Relaxed structures: I41/amd TiO2(101) on Immm K2PtS2(001)

4 cells of TiO2(101) on 3 of K2PtS2(001), with [010] along [100]; the film is strained by +3.4% and −4.6% in the plane and +1.0% along its normal. The learned potential PET-MAD placed the film on the substrate, for up to three pairs of terminations. DFT then relaxed up to 6 Å on each side of the interface, with the rest of the substrate held and the rest of the film rigid, and the same atoms of each slab alone.

The interface (30 K, 96 O, 15 Pt, 30 S and 48 Ti atoms), relaxed in r2SCAN+rVV10:
219
Lattice="3.6101 0 0 0 21.1715 0 0 0 57.6" pbc="T T F"
K 1.807 3.534 6.793
K 1.807 10.591 6.793
K 1.807 17.648 6.793
Pt 1.801 0.002 8.311
S 3.606 1.531 8.316
S 3.606 5.529 8.32
Pt 1.801 7.059 8.311
S 3.606 8.588 8.316
S 3.606 12.586 8.32
Pt 1.801 14.116 8.311
S 3.606 15.645 8.316
S 3.606 19.643 8.32
K 1.799 3.529 10.205
K 1.799 10.586 10.205
K 1.799 17.643 10.205
K 0.001 0 11.2
K 0.001 7.057 11.2
K 0.001 14.115 11.2
S 1.805 1.993 13.02
Pt 0 3.529 13.02
S 1.805 5.064 13.02
S 1.805 9.05 13.02
Pt 0 10.586 13.02
S 1.805 12.121 13.02
S 1.805 16.107 13.02
Pt 0 17.643 13.02
S 1.805 19.178 13.02
K 0 0 14.811
K 0 7.057 14.811
K 0 14.114 14.811
K 1.805 3.529 15.883
K 1.805 10.586 15.883
K 1.805 17.643 15.883
Pt 1.805 0 17.674
S 0 1.536 17.674
S 0 5.522 17.674
Pt 1.805 7.057 17.674
S 0 8.593 17.674
S 0 12.579 17.674
Pt 1.805 14.114 17.674
S 0 15.65 17.674
S 0 19.636 17.674
K 1.805 3.529 19.465
K 1.805 10.586 19.465
K 1.805 17.643 19.465
K 0 0 20.537
K 0 7.057 20.537
K 0 14.114 20.537
S 1.805 1.993 22.328
Pt 0 3.529 22.328
S 1.805 5.064 22.328
S 1.805 9.05 22.328
Pt 0 10.586 22.328
S 1.805 12.121 22.328
S 1.805 16.107 22.328
Pt 0 17.643 22.328
S 1.805 19.178 22.328
K 0.004 14.124 24.122
K 3.609 21.132 24.114
K 3.608 7.074 24.175
K 1.8 3.545 25.14
K 1.807 10.558 25.203
K 1.809 17.652 25.227
S 3.602 1.477 26.843
S 0.016 12.603 26.923
S 3.598 5.539 26.983
Pt 1.822 14.12 26.983
S 0.018 15.633 27.003
Pt 1.8 21.134 26.977
Pt 1.794 7.062 27.062
S 3.601 8.582 27.128
S 3.608 19.625 27.093
K 1.758 3.364 28.523
K 1.814 10.766 28.715
K 1.86 17.542 28.825
O 1.91 1.91 30.844
O 0.107 7.104 30.807
O 1.905 12.377 30.811
O 0.086 17.742 30.801
O 0.113 4.07 31.341
O 1.905 9.363 31.255
O 0.096 14.63 31.364
O 1.901 19.947 31.36
Ti 0.1 8.731 31.591
Ti 1.902 14.013 31.599
Ti 1.919 3.501 31.742
Ti 0.095 19.363 31.653
O 0.098 0.187 32.246
O 0.101 10.723 32.25
O 1.9 16.059 32.183
Ti 1.904 0.689 32.283
O 1.915 5.466 32.29
Ti 0.109 5.988 32.284
Ti 1.906 11.242 32.337
Ti 0.095 16.539 32.313
O 0.102 7.832 33.145
O 1.912 2.526 33.215
O 1.904 13.104 33.153
O 0.1 18.405 33.166
O 1.905 0.309 34.295
O 0.106 5.607 34.299
O 1.907 10.897 34.295
O 0.098 16.188 34.277
Ti 1.907 2.036 35.131
Ti 0.103 7.327 35.101
Ti 1.906 12.632 35.108
Ti 0.101 17.923 35.107
O 1.907 7.827 35.247
O 0.103 2.526 35.288
O 0.101 13.118 35.26
O 1.906 18.407 35.261
O 1.907 4.038 35.729
O 0.102 9.332 35.733
O 1.906 14.625 35.724
O 0.101 19.907 35.738
Ti 0.101 4.477 35.946
Ti 1.906 9.77 35.946
Ti 0.101 15.063 35.946
Ti 1.906 20.356 35.946
O 1.907 0.986 36.673
O 0.102 6.279 36.673
O 1.907 11.572 36.673
O 0.102 16.865 36.673
O 0.104 4.117 37.865
O 1.909 9.41 37.865
O 0.104 14.703 37.865
O 1.909 19.995 37.865
Ti 1.908 0.626 38.591
Ti 0.103 5.919 38.591
Ti 1.908 11.212 38.591
Ti 0.103 16.505 38.591
O 0.102 1.09 38.784
O 1.907 6.383 38.784
O 0.102 11.676 38.784
O 1.907 16.969 38.784
O 1.907 2.569 39.307
O 0.102 7.862 39.307
O 1.907 13.155 39.307
O 0.102 18.448 39.307
Ti 0.101 3.031 39.498
Ti 1.906 8.324 39.498
Ti 0.101 13.617 39.498
Ti 1.906 18.91 39.498
O 0.102 4.833 40.226
O 1.907 10.126 40.226
O 0.102 15.419 40.226
O 1.907 20.712 40.226
O 0.104 2.671 41.418
O 1.909 7.964 41.418
O 0.104 13.257 41.418
O 1.909 18.549 41.418
Ti 0.103 4.473 42.144
Ti 1.908 9.766 42.144
Ti 0.103 15.058 42.144
Ti 1.908 20.351 42.144
O 1.907 4.937 42.336
O 0.102 10.23 42.336
O 1.907 15.523 42.336
O 0.102 20.815 42.336
O 1.907 1.123 42.859
O 0.102 6.416 42.859
O 1.907 11.709 42.859
O 0.102 17.002 42.859
Ti 0.101 1.585 43.051
Ti 1.906 6.878 43.051
Ti 0.101 12.171 43.051
Ti 1.906 17.464 43.051
O 0.102 3.387 43.778
O 1.907 8.68 43.778
O 0.102 13.973 43.778
O 1.907 19.265 43.778
O 0.104 1.225 44.971
O 1.909 6.518 44.971
O 0.104 11.81 44.971
O 1.909 17.103 44.971
Ti 0.103 3.027 45.697
Ti 1.908 8.319 45.697
Ti 0.103 13.612 45.697
Ti 1.908 18.905 45.697
O 1.907 3.491 45.889
O 0.102 8.784 45.889
O 1.907 14.076 45.889
O 0.102 19.369 45.889
O 0.102 4.983 46.376
O 1.907 10.276 46.376
O 0.102 15.569 46.376
O 1.907 20.861 46.376
Ti 0.102 0.176 46.548
Ti 1.907 5.469 46.548
Ti 0.102 10.762 46.548
Ti 1.907 16.055 46.548
O 0.1 1.916 47.325
O 1.905 7.209 47.325
O 0.1 12.502 47.325
O 1.905 17.795 47.325
O 1.909 5.006 48.472
O 0.104 10.299 48.472
O 1.909 15.592 48.472
O 0.104 20.885 48.472
O 1.907 2.097 49.343
O 0.102 7.39 49.343
O 1.907 12.683 49.343
O 0.102 17.976 49.343
Ti 0.102 1.569 49.374
Ti 1.907 6.862 49.374
Ti 0.102 12.155 49.374
Ti 1.907 17.448 49.374
Ti 1.908 4.068 50.002
Ti 0.102 9.361 50.002
Ti 1.908 14.654 50.002
Ti 0.102 19.947 50.002
O 0.102 3.475 50.307
O 1.907 8.768 50.307
O 0.102 14.061 50.307
O 1.907 19.354 50.307
O 0.1 0.416 50.811
O 1.905 5.709 50.811
O 0.1 11.002 50.811
O 1.905 16.295 50.811

The strained slab of I41/amd TiO2(101) alone (96 O and 48 Ti atoms), relaxed in r2SCAN+rVV10:
144
Lattice="3.6101 0 0 0 21.1715 0 0 0 33.6" pbc="T T F"
O 1.907 1.788 6.806
O 0.102 7.08 6.806
O 1.907 12.373 6.806
O 0.103 17.666 6.806
O 0.102 4.02 7.335
O 1.907 9.313 7.335
O 0.102 14.605 7.335
O 1.908 19.898 7.335
Ti 1.907 3.415 7.611
Ti 0.102 8.707 7.612
Ti 1.907 14 7.612
Ti 0.103 19.293 7.611
Ti 1.907 0.626 8.248
Ti 0.102 5.919 8.249
Ti 1.907 11.212 8.249
Ti 0.103 16.505 8.249
O 0.102 0.116 8.263
O 1.907 5.409 8.263
O 0.102 10.701 8.263
O 1.908 15.994 8.263
O 1.907 2.484 9.146
O 0.102 7.778 9.147
O 1.907 13.07 9.147
O 0.103 18.363 9.147
O 1.907 0.275 10.293
O 0.102 5.568 10.293
O 1.907 10.86 10.293
O 0.102 16.153 10.293
Ti 1.907 2.01 11.07
Ti 0.102 7.303 11.07
Ti 1.907 12.595 11.07
Ti 0.103 17.888 11.07
O 0.102 2.508 11.239
O 1.907 7.801 11.239
O 0.102 13.094 11.239
O 1.908 18.387 11.239
O 1.907 4.004 11.742
O 0.102 9.297 11.742
O 1.907 14.589 11.742
O 0.102 19.882 11.742
Ti 0.102 4.455 11.925
Ti 1.907 9.748 11.925
Ti 0.102 15.041 11.925
Ti 1.907 20.334 11.925
O 1.907 0.964 12.652
O 0.102 6.257 12.652
O 1.907 11.55 12.652
O 0.102 16.843 12.652
O 0.104 4.095 13.845
O 1.909 9.388 13.845
O 0.104 14.681 13.845
O 1.909 19.974 13.845
Ti 1.909 0.604 14.57
Ti 0.104 5.897 14.57
Ti 1.909 11.19 14.57
Ti 0.104 16.483 14.57
O 0.102 1.068 14.763
O 1.907 6.361 14.763
O 0.102 11.654 14.763
O 1.907 16.947 14.763
O 1.908 2.548 15.286
O 0.103 7.84 15.286
O 1.908 13.133 15.286
O 0.103 18.426 15.286
Ti 0.102 3.009 15.477
Ti 1.907 8.302 15.477
Ti 0.102 13.595 15.477
Ti 1.907 18.888 15.477
O 0.102 4.811 16.205
O 1.907 10.104 16.205
O 0.102 15.397 16.205
O 1.907 20.69 16.205
O 0.104 2.649 17.397
O 1.909 7.942 17.397
O 0.104 13.235 17.397
O 1.909 18.528 17.397
Ti 0.104 4.451 18.123
Ti 1.909 9.744 18.123
Ti 0.104 15.037 18.123
Ti 1.909 20.33 18.123
O 1.907 4.915 18.315
O 0.102 10.208 18.315
O 1.907 15.501 18.315
O 0.102 20.794 18.315
O 1.908 1.101 18.838
O 0.103 6.394 18.838
O 1.908 11.687 18.838
O 0.103 16.98 18.838
Ti 0.102 1.563 19.03
Ti 1.907 6.856 19.03
Ti 0.102 12.149 19.03
Ti 1.907 17.442 19.03
O 0.102 3.365 19.757
O 1.907 8.658 19.757
O 0.102 13.951 19.757
O 1.907 19.244 19.757
O 0.104 1.203 20.95
O 1.909 6.496 20.95
O 0.104 11.789 20.95
O 1.909 17.082 20.95
Ti 0.104 3.005 21.675
Ti 1.909 8.298 21.675
Ti 0.104 13.591 21.675
Ti 1.909 18.884 21.675
O 1.907 3.469 21.868
O 0.102 8.762 21.868
O 1.907 14.055 21.868
O 0.102 19.348 21.868
O 0.103 4.961 22.355
O 1.908 10.254 22.355
O 0.103 15.547 22.355
O 1.908 20.84 22.355
Ti 0.103 0.154 22.527
Ti 1.908 5.447 22.527
Ti 0.103 10.74 22.527
Ti 1.908 16.033 22.527
O 0.101 1.894 23.304
O 1.906 7.187 23.304
O 0.101 12.48 23.304
O 1.906 17.773 23.304
O 1.909 4.984 24.451
O 0.104 10.277 24.451
O 1.909 15.57 24.451
O 0.104 20.863 24.451
O 1.907 2.075 25.322
O 0.102 7.368 25.322
O 1.907 12.661 25.322
O 0.102 17.954 25.322
Ti 0.102 1.547 25.353
Ti 1.907 6.84 25.353
Ti 0.102 12.133 25.353
Ti 1.907 17.426 25.353
Ti 1.908 4.046 25.981
Ti 0.103 9.339 25.981
Ti 1.908 14.632 25.981
Ti 0.103 19.925 25.981
O 0.102 3.453 26.286
O 1.907 8.746 26.286
O 0.102 14.039 26.286
O 1.907 19.332 26.286
O 0.101 0.395 26.79
O 1.906 5.688 26.79
O 0.101 10.981 26.79
O 1.906 16.273 26.79
